Relaxed crystal structures

Cs3AsS4 (I-43m), relaxed in r2SCAN+rVV10:
{"group": "I-43m", "cell": {"a": 8.269}, "sites": [["Cs", "6b", 0, 0.5, 0.5], ["As", "2a", 0, 0, 0], ["S", "8c", 0.1528, 0.1528, 0.1528]]}
